Relaxed point defects in RbTbMo2O8 (C2/c)

Each is one defect in a periodic cell, named by the atoms that it adds and removes. Nearby atoms may have rearranged, and its site needn't be the most stable one. Unless it was free, the lattice is the bulk crystal's, which may come from another functional.

O in place of one Rb atom (Mo16O65Rb7Tb8, charge -3), loosely relaxed in r2SCAN:
96
Lattice="-10.646 0 0.0205 -0.5362 0 -11.6889 5.0549 -10.3612 -5.8547" pbc="T T T"
Mo 0.138 -10.355 -16.128
Mo -4.236 -10.317 -15.988
O 0.279 -8.738 -15.329
O -2.795 -9.245 -14.829
O -5.33 -9.744 -14.423
O 1.567 -6.216 -14.413
O 3.292 -8.528 -14.089
O -1.724 -6.75 -13.915
Mo 3.827 -10.098 -13.359
O -2.961 -4.323 -13.434
Mo -2.376 -10.329 -13.278
O 2.037 -10.279 -13.177
Tb 1.181 -8.198 -13.249
Rb -4.703 -7.243 -13.244
Mo -7.848 -5.11 -13.198
Mo -1.433 -5.189 -13.095
Tb -4.628 -2.79 -13.116
O -0.848 -9.546 -12.861
O -6.285 -4.339 -12.848
O -2.3 -1.618 -12.388
O -7.702 -6.688 -12.32
O -3.476 -9.538 -12.173
O -8.9 -4.302 -12.065
O -0.118 -6.322 -11.921
O -5.438 -1.094 -11.83
O -6.361 -9.214 -11.634
O -0.994 -4.104 -11.507
O -2.935 -6.008 -11.325
O -8.131 -0.703 -11.308
O 1.377 -8.74 -10.911
O -4.144 -3.586 -10.947
O -0.061 -0.868 -10.699
O -5.533 -5.98 -10.523
Mo 0.306 -5.235 -10.354
Rb -1.794 -8.386 -10.28
Tb -7.146 -7.613 -10.2
Mo -3.976 -5.218 -10.175
Rb -7.138 -3.124 -10.226
Tb -1.725 -2.36 -10.209
O 1.866 -5.976 -9.942
O -3.422 -0.86 -9.937
O -4.993 -8.72 -9.587
O 0.444 -3.59 -9.554
O -0.751 -6.014 -9.193
O -5.973 -0.788 -9.131
O -2.674 -4.086 -8.974
O 2.658 -9.232 -8.841
O -8.615 -1.191 -8.686
O -3.517 -6.312 -8.608
O -5.459 -4.403 -8.371
O -0.116 -9.534 -8.299
O -1.129 -1.529 -8.214
O -6.633 -6.813 -7.988
O -2.723 -9.527 -7.614
O -8.06 -4.378 -7.596
Mo -2.188 -5.17 -7.425
Tb 0.941 -2.675 -7.408
Mo 3.122 -10.324 -7.285
Tb -4.398 -7.973 -7.284
Rb 1.003 -7.18 -7.273
Mo -1.198 -10.328 -7.157
Mo -6.518 -5.163 -7.215
Rb -4.405 -2.113 -7.225
O -0.649 -4.367 -7.062
O -5.92 -9.616 -7.028
O -2.036 -6.799 -6.63
O -7.351 -1.602 -6.572
O -3.237 -4.395 -6.275
O 2.127 -9.519 -6.119
O 0.123 -1.047 -6.098
O -5.176 -6.239 -6.033
O -0.628 -9.199 -5.655
O -6.054 -4.033 -5.67
O 2.72 -5.944 -5.448
O -3.711 -8.681 -5.144
O 1.485 -3.539 -5.116
O -2.721 -0.967 -5.116
O 0.106 -5.965 -4.694
O -5.329 -0.682 -4.594
Mo -4.77 -5.159 -4.458
Mo -10.116 -0.024 -4.544
Tb -1.571 -7.549 -4.405
Rb -1.515 -3.261 -4.398
Tb -6.9 -2.318 -4.389
Mo 1.656 -5.173 -4.316
Mo -3.734 0 -4.166
O -3.215 -5.941 -4.092
O -8.533 -0.724 -4.109
O -4.601 -3.499 -3.69
O -0.493 -0.83 -3.412
O -5.831 -5.891 -3.319
O -7.745 -3.989 -3.081
O -3.282 -1.054 -2.568
O 0.174 -4.389 -2.528
O -6.366 -1.589 -2.134
Rb -9.385 -1.936 -1.49

O in place of one Rb atom (Mo16O65Rb7Tb8, charge +2, atomic moments summing to 0.9 μB), loosely relaxed in r2SCAN:
96
Lattice="-10.646 0 0.0205 -0.5362 0 -11.6889 5.0549 -10.3612 -5.8547" pbc="T T T"
Mo 0.097 -10.338 -16.131
Mo -4.229 -10.344 -16.016
O 0.138 -8.702 -15.325
O -2.941 -9.234 -14.758
O -5.712 -9.575 -14.293
O 1.498 -6.257 -14.309
O -1.563 -6.765 -13.849
O -2.973 -4.402 -13.456
O 2.341 -9.653 -13.448
Rb -4.697 -7.203 -13.243
Tb 0.769 -8.078 -13.126
Mo -7.805 -5.193 -13.124
Tb -4.641 -2.764 -13.123
Mo -1.506 -5.211 -12.964
O -6.197 -4.505 -12.906
O -0.921 -9.597 -12.829
O -7.656 -6.844 -12.403
O -2.367 -1.67 -12.414
O -3.533 -9.582 -12.098
O -8.831 -4.401 -11.959
O -0.149 -6.326 -11.818
O -5.434 -1.103 -11.828
O -6.265 -9.287 -11.558
O -0.942 -4.076 -11.521
O -2.852 -5.967 -11.368
O -8.188 -0.753 -11.276
O 1.29 -8.752 -10.92
O -4.094 -3.597 -10.942
O -5.473 -6.019 -10.562
O -0.138 -0.825 -10.583
Mo 0.355 -5.233 -10.278
Rb -1.8 -8.393 -10.231
Tb -7.115 -7.67 -10.22
Mo -3.954 -5.23 -10.186
Rb -7.114 -3.097 -10.218
Tb -1.805 -2.318 -10.232
O 1.86 -6.04 -9.894
O -3.458 -0.816 -9.873
O -4.883 -8.752 -9.541
O 0.508 -3.61 -9.512
O -6.052 -0.75 -9.162
O -0.759 -5.965 -9.073
O 2.675 -9.283 -8.901
O -2.662 -4.067 -8.923
O -3.455 -6.324 -8.638
O -8.801 -1.111 -8.61
O -5.417 -4.392 -8.451
O -0.059 -9.572 -8.36
O -6.577 -6.852 -8.029
O -1.228 -1.669 -8.05
O -2.671 -9.591 -7.628
Mo -2.048 -5.232 -7.539
O -8.052 -4.519 -7.535
Mo -7.527 -0.002 -7.375
Tb -4.368 -8.073 -7.328
Mo -6.442 -5.201 -7.304
Tb 1.058 -2.762 -7.336
Rb -4.337 -1.972 -7.328
Mo -1.129 -0.004 -7.295
Mo -1.12 -10.357 -7.23
Rb 1.1 -7.21 -7.208
O -5.93 -9.659 -7.012
O -0.611 -4.398 -7
O -2.043 -6.757 -6.603
O -7.428 -1.668 -6.598
O 2.122 -9.572 -6.164
O -3.213 -4.352 -6.204
O -5.089 -6.255 -6.137
O 0.156 -1.154 -6.042
O -0.658 -9.227 -5.698
O -6.036 -4.092 -5.732
O -2.626 -0.82 -5.416
O -3.739 -8.708 -5.131
O 2.878 -6.142 -5.1
O 1.548 -3.652 -5.052
Mo -4.371 -4.982 -4.906
O 0.154 -6.022 -4.686
O -5.224 -0.82 -4.662
Mo -10.03 -0.043 -4.474
Tb -1.541 -7.665 -4.381
O -6.834 -6.884 -4.385
Rb -1.515 -3.08 -4.383
Tb -6.849 -2.405 -4.366
Mo -3.671 -0.041 -4.275
O -3.252 -6.04 -4.069
O -8.479 -0.826 -4.086
Mo 1.359 -5.016 -3.904
O -4.582 -3.634 -3.737
O -6.019 -6.121 -3.621
O -0.431 -0.817 -3.353
O -7.708 -4.053 -2.977
O -3.212 -1.149 -2.726
O 0.17 -4.372 -2.566
O -6.267 -1.659 -2.151
Mo -1.928 -0.001 -1.476
Rb -9.367 -1.978 -1.422

O in place of one Rb atom (Mo16O65Rb7Tb8, charge -2, atomic moments summing to 0.9 μB), loosely relaxed in r2SCAN:
96
Lattice="-10.646 0 0.0205 -0.5362 0 -11.6889 5.0549 -10.3612 -5.8547" pbc="T T T"
Mo 0.104 -10.348 -16.128
Mo -4.204 -10.333 -16.007
O 0.171 -8.713 -15.343
O -6.356 -5.941 -15.009
O -2.853 -9.237 -14.809
O 1.544 -6.213 -14.422
O -5.408 -9.644 -14.302
O 3.021 -8.812 -14.321
O -1.642 -6.761 -13.897
O -2.97 -4.352 -13.435
Mo -2.413 -10.325 -13.255
Mo 3.88 -10.193 -13.316
O 1.993 -10.098 -13.167
Tb 0.988 -8.085 -13.223
Rb -4.651 -7.192 -13.197
Mo -7.822 -5.131 -13.212
Mo -1.423 -5.169 -13.09
Tb -4.622 -2.787 -13.123
O -0.89 -9.526 -12.853
O -6.257 -4.375 -12.843
O -7.695 -6.753 -12.389
O -2.314 -1.624 -12.397
O -3.499 -9.542 -12.135
O -8.866 -4.328 -12.071
O -0.105 -6.304 -11.904
O -5.448 -1.091 -11.832
O -6.353 -9.227 -11.657
O -0.973 -4.084 -11.51
O -2.908 -5.991 -11.307
O -8.167 -0.746 -11.306
O 1.337 -8.711 -10.887
O -4.111 -3.568 -10.939
O -0.102 -0.82 -10.605
O -5.516 -5.97 -10.53
Rb -1.796 -8.368 -10.26
Mo 0.328 -5.214 -10.337
Tb -7.14 -7.606 -10.22
Mo -3.96 -5.206 -10.163
Rb -7.13 -3.142 -10.217
Tb -1.767 -2.363 -10.229
Mo 1.342 -10.355 -10.058
O 1.891 -5.958 -9.946
O -3.45 -0.836 -9.916
O -4.974 -8.717 -9.599
O 0.456 -3.568 -9.539
O -0.724 -6 -9.185
O -6.015 -0.78 -9.136
O -2.653 -4.076 -8.964
O 2.676 -9.235 -8.862
O -3.5 -6.306 -8.603
O -8.695 -1.149 -8.65
O -5.425 -4.394 -8.372
O -0.102 -9.532 -8.329
O -1.2 -1.552 -8.13
O -6.596 -6.814 -8.003
O -2.717 -9.549 -7.616
O -8.029 -4.39 -7.602
Mo -2.179 -5.169 -7.409
Tb 0.993 -2.74 -7.357
Mo 3.121 -10.323 -7.3
Tb -4.393 -7.978 -7.292
Rb 1.023 -7.181 -7.282
Rb -4.367 -2.067 -7.252
Mo -1.172 -10.326 -7.194
Mo -6.48 -5.168 -7.221
O -5.922 -9.623 -7.025
O -0.635 -4.371 -7.043
O -2.036 -6.799 -6.617
O -7.365 -1.606 -6.583
O -3.23 -4.385 -6.269
O 2.111 -9.529 -6.142
O 0.144 -1.067 -6.098
O -5.157 -6.249 -6.036
O -0.666 -9.216 -5.674
O -6.03 -4.043 -5.674
O 2.734 -5.954 -5.45
O -2.682 -0.903 -5.213
O -3.724 -8.701 -5.13
O 1.526 -3.53 -5.118
O 0.114 -5.946 -4.706
O -5.297 -0.703 -4.622
Mo -4.759 -5.184 -4.45
Mo -10.085 -0.023 -4.539
Tb -1.538 -7.547 -4.393
Rb -1.529 -3.226 -4.392
Tb -6.875 -2.338 -4.385
Mo 1.671 -5.179 -4.326
O -3.2 -5.95 -4.083
O -8.515 -0.734 -4.097
O -4.61 -3.525 -3.676
O -0.473 -0.818 -3.415
O -7.713 -4.011 -3.082
O -3.261 -1.067 -2.619
O 0.168 -4.361 -2.526
O -6.337 -1.603 -2.143
Rb -9.397 -1.949 -1.476

O in place of one Tb atom (Mo16O65Rb8Tb7, charge +1), loosely relaxed in r2SCAN:
96
Lattice="-10.646 0 0.0205 -0.5362 0 -11.6889 5.0549 -10.3612 -5.8547" pbc="T T T"
Rb 3.263 -8.259 -16.065
O 0.243 -8.768 -15.358
O -6.386 -5.843 -14.946
O -2.995 -9.237 -14.714
O 1.555 -6.221 -14.41
O -5.754 -9.619 -14.211
O -1.53 -6.86 -13.844
O 2.313 -9.548 -13.475
O -2.993 -4.466 -13.442
Rb -4.642 -7.187 -13.167
Mo -7.797 -5.134 -13.183
Tb -4.529 -2.824 -13.176
Tb 0.737 -7.94 -13.144
Mo -1.428 -5.205 -13.083
O -0.929 -9.597 -12.869
O -6.259 -4.316 -12.817
O -2.387 -1.633 -12.47
O -7.666 -6.768 -12.403
O -8.857 -4.362 -12.031
O -3.493 -9.755 -11.858
O -5.542 -1.109 -11.905
O -0.129 -6.289 -11.848
O -0.973 -4.072 -11.553
O -6.372 -9.128 -11.471
O -2.891 -6.007 -11.282
O -8.22 -0.78 -11.299
O -4.048 -3.563 -10.959
O 1.351 -8.64 -10.932
Mo -5.039 -10.048 -10.642
O -0.211 -0.783 -10.566
O -5.504 -5.971 -10.542
Mo 0.297 -5.151 -10.309
Tb -1.872 -2.437 -10.295
Mo -4.988 -0.004 -10.283
Mo 1.485 -10.33 -10.216
Rb -1.697 -8.348 -10.237
Tb -7.244 -7.408 -10.15
Rb -7.12 -3.173 -10.192
Mo -9.314 -0.025 -10.151
Mo -3.946 -5.21 -10.149
O 1.865 -5.87 -9.884
O -3.503 -0.841 -9.921
O -4.59 -8.713 -9.565
O 0.385 -3.508 -9.53
O -0.739 -5.963 -9.179
O -6.111 -0.742 -9.175
O -2.669 -4.088 -8.951
O 2.743 -9.216 -8.916
O -3.492 -6.303 -8.598
O -8.855 -1.114 -8.626
O -5.394 -4.402 -8.367
O -0.119 -9.564 -8.275
O -1.492 -1.649 -8.165
O -6.531 -6.84 -8.003
O -2.736 -9.67 -7.642
O -8.005 -4.44 -7.591
Mo 3.074 -10.314 -7.357
Mo -2.211 -5.176 -7.386
Mo -7.499 -0.052 -7.396
Tb -4.363 -7.933 -7.27
Rb 0.987 -7.113 -7.274
Tb 1.048 -2.866 -7.336
Mo -1.254 -0.121 -7.328
Mo -6.42 -5.16 -7.178
Rb -4.474 -2.036 -7.169
Mo -1.171 -10.223 -7.088
O -5.968 -9.643 -7.052
O -0.656 -4.392 -7.036
O -7.343 -1.687 -6.821
O -2.091 -6.834 -6.61
O 2.032 -9.539 -6.188
O -3.244 -4.395 -6.24
O 0.122 -1.061 -6.236
O -5.198 -6.342 -5.98
O -0.752 -9.156 -5.656
O -5.931 -4.101 -5.687
O -2.535 -0.774 -5.543
O 2.693 -5.893 -5.43
O -3.813 -8.735 -5.086
O 1.277 -3.562 -5.135
O 0.095 -6.035 -4.662
O -5.119 -0.598 -4.681
Mo -4.774 -5.103 -4.42
Rb -1.522 -3.136 -4.404
Tb -1.651 -7.479 -4.333
Mo 1.591 -5.116 -4.337
O -3.259 -6.015 -4.08
O -7.772 -1.285 -3.819
O -4.364 -3.562 -3.634
O -0.02 -0.799 -3.63
O -6.922 -2.108 -3.455
O -7.849 -4.035 -3.024
O -3.151 -1.066 -2.779
O 0.124 -4.399 -2.544
O -6.294 -1.785 -2.161
Rb -9.46 -2.02 -1.438

O in place of one Tb atom (Mo16O65Rb8Tb7, charge +3), loosely relaxed in r2SCAN:
96
Lattice="-10.646 0 0.0205 -0.5362 0 -11.6889 5.0549 -10.3612 -5.8547" pbc="T T T"
Mo 0.282 -10.19 -16.148
Rb 3.313 -8.309 -16.066
Mo -4.278 -10.354 -16.008
O 0.41 -8.687 -15.257
O -2.919 -9.274 -14.789
O 1.745 -6.06 -14.521
O -5.67 -9.569 -14.203
O -1.411 -6.89 -13.866
O 2.38 -9.556 -13.459
O -2.849 -4.535 -13.48
Mo -7.508 -5.342 -13.231
Mo 3.923 -10.343 -13.065
Rb -4.527 -7.248 -13.081
Mo -1.274 -5.232 -13.115
Tb -4.339 -2.911 -13.148
Tb 0.718 -8.057 -13.015
O -0.881 -9.67 -12.905
O -6 -4.506 -12.854
O -2.322 -1.686 -12.462
O -7.537 -6.861 -12.351
O -8.624 -4.306 -12.441
O -3.503 -9.63 -12.086
O -5.857 -1.496 -12.102
O -0.036 -6.289 -11.867
O -0.886 -4.093 -11.572
O -6.272 -9.219 -11.525
O -8.25 -0.709 -11.321
O -2.854 -5.999 -11.232
O 1.321 -8.686 -10.912
O -3.975 -3.53 -10.907
O -0.218 -0.76 -10.575
O -5.485 -5.919 -10.469
Mo 0.296 -5.201 -10.266
Mo -5.038 -10.36 -10.223
Rb -1.834 -8.433 -10.238
Tb -7.118 -7.617 -10.18
Rb -7.205 -3.182 -10.207
Tb -1.761 -2.429 -10.198
Mo -3.914 -5.193 -10.128
O 1.902 -5.871 -9.986
O -3.342 -0.773 -9.911
O 0.385 -3.543 -9.509
O -4.983 -8.67 -9.437
O -5.959 -0.738 -9.434
O -0.735 -6.025 -9.146
O -2.662 -4.075 -8.855
O 2.624 -9.231 -8.848
O -8.882 -1.105 -8.649
O -3.536 -6.267 -8.535
O -0.185 -9.594 -8.311
O -5.532 -4.364 -8.246
O -6.705 -6.81 -8.025
O -1.23 -1.638 -7.995
O -2.776 -9.522 -7.599
O -8.139 -4.405 -7.547
Rb 0.981 -7.244 -7.367
Mo -7.536 -0.029 -7.394
Tb -4.409 -7.929 -7.293
Mo -2.255 -5.167 -7.309
Tb 0.912 -2.742 -7.323
Rb -4.397 -1.961 -7.293
Mo -6.618 -5.232 -7.232
Mo -1.247 -10.217 -7.128
O -0.687 -4.445 -6.953
O 4.558 -9.507 -6.935
O -7.472 -1.735 -6.834
O -2.159 -6.83 -6.548
O 1.893 -9.746 -6.209
O -3.304 -4.398 -6.116
O -5.283 -6.072 -5.983
O 0.131 -1.109 -5.954
O -0.626 -9.244 -5.655
O 2.695 -5.934 -5.512
O -6.076 -3.77 -5.515
O -2.611 -0.803 -5.479
O -3.856 -8.671 -5.067
O 1.273 -3.665 -5.024
O 0.091 -6.225 -4.787
O -6.742 -2.79 -4.782
O -5.204 -0.66 -4.668
Tb -1.665 -7.622 -4.359
Mo 1.507 -5.313 -4.385
Mo -4.6 -5.128 -4.41
Rb -1.502 -3.105 -4.379
Mo -3.661 -0.033 -4.317
O -8.565 -0.641 -3.969
O -3.222 -6.082 -3.946
O -7.491 -3.263 -3.892
O -4.297 -3.583 -3.658
O -5.871 -5.751 -3.318
O -0.528 -0.756 -3.213
O -3.232 -1.126 -2.739
O 0.279 -4.463 -2.632
O -6.084 -1.743 -1.668
Rb -9.378 -1.997 -1.497
Mo -1.954 -0.03 -1.538

O in place of one Tb atom (Mo16O65Rb8Tb7, charge -1), loosely relaxed in r2SCAN:
96
Lattice="-10.646 0 0.0205 -0.5362 0 -11.6889 5.0549 -10.3612 -5.8547" pbc="T T T"
Rb 3.255 -8.338 -16.086
O 0.209 -8.723 -15.34
O -6.268 -5.985 -14.937
O -2.952 -9.264 -14.8
O 1.618 -6.198 -14.464
O -5.707 -9.551 -14.224
O -1.498 -6.82 -13.854
O 2.344 -9.543 -13.489
O -2.906 -4.405 -13.438
Mo -7.646 -5.234 -13.287
Tb 0.683 -8.002 -13.159
Tb -4.543 -2.736 -13.152
Mo 3.89 -10.325 -13.086
Rb -4.54 -7.222 -13.119
Mo -1.351 -5.162 -13.115
O -0.911 -9.582 -12.852
O -6.146 -4.372 -12.908
O -7.517 -6.772 -12.417
O -2.345 -1.626 -12.445
O -8.744 -4.351 -12.282
O -3.542 -9.575 -12.115
O -0.075 -6.263 -11.89
O -5.358 -1.098 -11.8
O -6.29 -9.181 -11.567
O -0.929 -4.058 -11.555
O -2.875 -5.999 -11.266
O -8.203 -0.8 -11.285
O 1.36 -8.63 -10.96
O -4.013 -3.532 -10.931
O -0.2 -0.767 -10.584
O -5.51 -5.869 -10.478
Mo -5.007 -10.322 -10.288
Mo 0.315 -5.178 -10.314
Mo -4.959 -0.019 -10.265
Mo 1.41 -10.321 -10.173
Rb -1.801 -8.458 -10.228
Tb -7.124 -7.571 -10.218
Rb -7.124 -3.188 -10.223
Tb -1.799 -2.366 -10.23
Mo -9.288 -0.018 -10.17
Mo -3.916 -5.178 -10.149
O 1.912 -5.863 -9.987
O -3.401 -0.769 -9.873
O -4.956 -8.633 -9.498
O 0.407 -3.532 -9.528
O -0.721 -6.004 -9.197
O -6.044 -0.801 -9.149
O 2.691 -9.183 -8.893
O -2.669 -4.06 -8.909
O -3.524 -6.265 -8.573
O -8.887 -1.099 -8.635
O -0.06 -9.575 -8.338
O -5.498 -4.353 -8.169
O -6.733 -6.768 -8.023
O -1.253 -1.624 -8.016
O -2.69 -9.587 -7.604
O -8.095 -4.364 -7.535
Mo 3.157 -10.326 -7.393
Mo -7.532 -0.017 -7.385
Tb -4.281 -8.003 -7.301
Rb 0.942 -7.223 -7.342
Mo -2.253 -5.164 -7.346
Tb 0.936 -2.737 -7.312
Mo -6.598 -5.228 -7.156
Rb -4.488 -1.982 -7.111
O -5.944 -9.543 -6.97
O -0.697 -4.41 -7.026
O -7.465 -1.653 -6.752
O -2.107 -6.823 -6.608
O 2.107 -9.552 -6.236
O -3.293 -4.394 -6.167
O -5.214 -6.197 -6
O 0.12 -1.077 -6.002
O -0.649 -9.265 -5.656
O 2.666 -5.984 -5.528
O -2.595 -0.758 -5.485
O -6.129 -4.061 -5.341
O 1.185 -3.685 -5.166
O -3.808 -8.72 -5.114
O 0.059 -6.117 -4.72
O -5.175 -0.591 -4.708
Tb -1.536 -7.662 -4.384
Mo -4.611 -5.221 -4.372
Mo 1.545 -5.224 -4.404
O -6.866 -3.23 -4.386
Rb -1.535 -3.103 -4.384
O -3.122 -6.106 -4.05
O -8.535 -0.598 -4.04
O -4.263 -3.679 -3.611
O -7.585 -4.057 -3.422
O -0.469 -0.757 -3.288
O -3.186 -1.076 -2.768
O 0.227 -4.397 -2.607
O -6.241 -1.657 -1.994
Rb -9.224 -1.981 -1.635
Mo -6.179 -0.019 -1.36

O in place of one Tb atom (Mo16O65Rb8Tb7, charge -3), loosely relaxed in r2SCAN:
96
Lattice="-10.646 0 0.0205 -0.5362 0 -11.6889 5.0549 -10.3612 -5.8547" pbc="T T T"
Mo 0.089 -10.347 -16.103
Rb 3.244 -8.296 -16.091
Mo -4.222 -10.336 -16.027
O 0.267 -8.725 -15.312
O -2.942 -9.202 -14.828
O -6.378 -5.967 -14.837
O 1.635 -6.28 -14.431
O -5.71 -9.538 -14.237
O -1.585 -6.784 -13.877
O 2.342 -9.591 -13.476
O -2.978 -4.374 -13.435
Mo -2.471 -10.329 -13.255
Rb -4.562 -7.181 -13.162
Mo -7.752 -5.253 -13.17
Tb -4.635 -2.749 -13.157
Mo 3.907 -10.34 -13.098
Tb 0.74 -7.98 -13.147
Mo -1.43 -5.154 -13.074
O -0.911 -9.539 -12.853
O -6.238 -4.387 -12.806
O -7.635 -6.854 -12.368
O -2.36 -1.64 -12.428
O -3.544 -9.531 -12.131
O -8.845 -4.421 -12.083
O -0.124 -6.291 -11.882
O -5.37 -1.06 -11.793
O -6.297 -9.215 -11.565
O -0.945 -4.054 -11.52
O -2.863 -5.967 -11.296
O -8.187 -0.762 -11.284
O -4.077 -3.546 -10.957
O 1.357 -8.662 -10.935
O -5.473 -5.977 -10.586
O -0.179 -0.769 -10.575
Mo 0.355 -5.186 -10.332
Mo 1.403 -10.345 -10.162
Rb -1.809 -8.439 -10.22
Tb -7.092 -7.587 -10.174
Mo -3.945 -5.184 -10.167
Rb -7.132 -3.141 -10.231
Tb -1.793 -2.364 -10.235
O 1.91 -5.941 -9.945
O -3.425 -0.793 -9.872
O -4.96 -8.679 -9.514
O 0.484 -3.549 -9.537
O -0.703 -5.998 -9.212
O -6.063 -0.765 -9.135
O -2.613 -4.071 -8.992
O 2.699 -9.211 -8.878
O -3.463 -6.295 -8.624
O -8.868 -1.06 -8.632
O -5.371 -4.404 -8.479
O -0.06 -9.534 -8.315
O -6.516 -6.814 -8.033
O -1.24 -1.631 -8.032
O -2.695 -9.55 -7.593
O -7.964 -4.354 -7.639
Mo 3.143 -10.344 -7.374
Mo -2.146 -5.167 -7.432
Tb -4.362 -7.949 -7.316
Rb 1.003 -7.169 -7.317
Tb 1.046 -2.775 -7.301
Mo -1.135 -10.325 -7.187
Mo -6.401 -5.141 -7.244
Rb -4.462 -1.98 -7.167
O -0.575 -4.429 -7.089
O -5.937 -9.607 -6.973
O -7.455 -1.599 -6.746
O -2.045 -6.804 -6.615
O -3.154 -4.339 -6.315
O 2.111 -9.547 -6.215
O -5.239 -6.353 -5.969
O 0.147 -1.087 -6.035
O -5.729 -4.067 -5.881
O -0.663 -9.208 -5.611
O 2.703 -5.948 -5.585
O -2.598 -0.797 -5.461
O -3.829 -8.708 -5.129
O 1.147 -3.611 -5.133
O 0.223 -6.082 -4.661
O -5.189 -0.598 -4.7
Tb -1.562 -7.486 -4.408
Mo -4.878 -5.121 -4.387
Mo 1.725 -5.1 -4.372
Rb -1.568 -3.181 -4.378
Mo -10.063 -0.001 -4.442
O -7.091 -3.953 -4.162
O -3.333 -6.011 -4.137
O -8.525 -0.612 -4.048
O -4.378 -3.605 -3.626
O -0.473 -0.811 -3.309
O -7.875 -3.923 -2.929
O -3.21 -1.086 -2.741
O 0.158 -4.367 -2.511
O -6.261 -1.606 -1.97
Rb -9.268 -1.951 -1.555

O in place of one Tb atom (Mo16O65Rb8Tb7, charge -5), loosely relaxed in r2SCAN:
96
Lattice="-10.646 0 0.0205 -0.5362 0 -11.6889 5.0549 -10.3612 -5.8547" pbc="T T T"
Mo 0.067 -10.351 -16.133
Rb 3.209 -8.262 -16.086
Mo -4.209 -10.281 -16.041
O 0.196 -8.727 -15.33
O -5.563 -6.648 -15.007
O -2.919 -9.174 -14.844
O 1.506 -6.406 -14.465
O -5.712 -9.527 -14.22
O -1.615 -6.807 -13.805
O 2.322 -9.569 -13.488
Mo -2.453 -10.323 -13.282
Mo -7.933 -5.123 -13.35
O -3.25 -4.523 -13.278
Tb -4.761 -2.831 -13.229
Mo 3.88 -10.32 -13.106
Tb 0.737 -7.915 -13.121
Mo -1.619 -5.162 -12.979
O -0.9 -9.543 -12.87
O -6.347 -4.397 -12.905
Rb -4.584 -7.253 -12.811
O 2.886 -6.745 -12.446
O -2.338 -1.619 -12.439
O -3.52 -9.588 -12.105
O -8.913 -4.348 -12.016
O -0.171 -6.261 -11.843
O -5.408 -1.06 -11.821
O -6.341 -9.21 -11.557
O -1.025 -4.03 -11.48
O -8.184 -0.733 -11.298
O -2.891 -5.93 -11.169
O 1.328 -8.643 -10.915
O -4.172 -3.513 -10.94
O -0.174 -0.723 -10.562
O -5.516 -5.938 -10.527
Mo 0.384 -5.118 -10.375
Rb -7.121 -3.176 -10.273
Mo 1.381 -10.331 -10.154
Rb -1.801 -8.38 -10.222
Tb -7.15 -7.525 -10.221
Tb -1.783 -2.329 -10.228
Mo -4.005 -5.103 -10.083
O 1.905 -5.917 -9.916
O -3.431 -0.764 -9.897
O -4.947 -8.671 -9.564
O 0.491 -3.477 -9.569
O -0.684 -5.908 -9.213
O -6.069 -0.785 -9.159
O -2.606 -4.019 -9.023
O 2.68 -9.196 -8.894
O -3.434 -6.282 -8.586
O -8.862 -1.024 -8.639
O -5.314 -4.385 -8.436
O -0.072 -9.506 -8.328
O -6.49 -6.797 -8.049
O -1.285 -1.603 -8.036
O -7.916 -4.299 -7.719
O -2.706 -9.511 -7.618
Mo -2.068 -5.157 -7.477
Mo 3.114 -10.342 -7.385
Tb -4.4 -7.936 -7.371
Rb 1.031 -7.119 -7.338
Tb -9.537 -2.76 -7.312
Mo -1.156 -10.303 -7.205
Mo -6.4 -5.115 -7.189
O -0.527 -4.338 -7.104
Rb -4.499 -1.991 -7.14
O -5.968 -9.59 -6.999
O -7.394 -1.602 -6.798
O -1.866 -6.758 -6.644
O -3.13 -4.309 -6.436
O 2.082 -9.539 -6.226
O -5.122 -6.36 -6.017
O 0.137 -1.086 -6.041
O -5.783 -4.115 -5.802
O -7.816 -5.909 -5.708
O -0.659 -9.196 -5.639
O -2.633 -0.782 -5.465
O 1.483 -3.582 -5.252
O -3.84 -8.697 -5.177
O 0.35 -5.972 -4.652
O -5.219 -0.576 -4.691
Rb -1.538 -3.184 -4.506
Mo -10.077 -0.008 -4.451
Tb -1.375 -7.392 -4.373
Mo -4.681 -5.329 -4.373
Mo 1.943 -5.068 -4.382
O -2.912 -5.782 -4.349
O -8.556 -0.637 -4.018
O -6.751 -5.058 -3.624
O -4.386 -3.719 -3.597
O -0.518 -0.791 -3.328
O -8.53 -3.968 -2.77
O -3.246 -1.084 -2.741
O -0.263 -4.221 -2.429
O -6.312 -1.573 -2.011
Rb -9.4 -1.903 -1.458
